Trigonal BaYCu2Ga2 from first principles

BaYCu2Ga2 was built from BaYCu2Ge2 (P-3m1; itself a constructed crystal) by replacing Ge by Pb, then replacing Pb by Ga.

How was it computed?
Structure relaxed by r2SCAN in the program VASP. Also run on that structure: the hybrid HSE06 (VASP). Relaxed separately: PBEsol (GPAW) and the machine-learned potential PET-MAD-S 1.6.

Computing times, on virtual CPUs of a shared Intel Xeon server
Method | k-points | One run
r2SCAN (VASP) | 9×9×4 | not given
r2SCAN (GPAW) | 9×9×4 | 3.1 min on 4 CPUs
PBEsol (GPAW) | 9×9×4 | 1.9 min on 2 CPUs
SCAN (VASP) | 9×9×4 | not given
HSE06 (VASP) | 8×8×4 | not given
PET-MAD-S 1.6 | n/a | under 1 s on 1 CPU
One run is the wall time to compute the 6-atom cell from scratch, at fixed geometry with those k-points, plus any analysis of its bands, orbitals and charges, which differs between methods. HSE06 (VASP) takes its exact exchange from every second k-point along each axis.

HSE06 tends to make a metal's bands too wide and its moments too large, so a GGA is often nearer to measurement. The density of states is a broadened average over interpolated bands, and can be 20% or more from the value at the Fermi level itself.

Where are the atoms?
The crystal is trigonal (P-3m1). Its primitive cell in POSCAR format:
BaYCu2Ga2
1.0
4.4933 0 0
-2.2466 3.8913 0
0 0 7.832
Cu Ga Y Ba
2 2 1 1
Direct
0.3333 0.6667 0.324
0.6667 0.3333 0.676
0.3333 0.6667 0.6856
0.6667 0.3333 0.3144
0 0 0.5
0 0 0

What does the calculation predict?
Property | r2SCAN | HSE06 | PBEsol | PET-MAD-S 1.6
Formation energy (eV/atom) | −0.440 | n/a | −0.398 | −0.469
Volume per atom (Å³) | 22.82 | n/a | 22.17 | 22.58
Bulk modulus (GPa) | n/a | n/a | n/a | 60
Density of states at E_F (states/eV per atom) | 0.61 | 0.47 | 0.71 | n/a

It has no band gap in r2SCAN. It has none in HSE06 either. MS-B86bl in the program VASP has no result, as its relaxation didn't settle in 14 steps.

What is known of its stability?
At 0 K, PET-MAD-S 1.6 finds no imaginary vibration in a supercell of 24 atoms.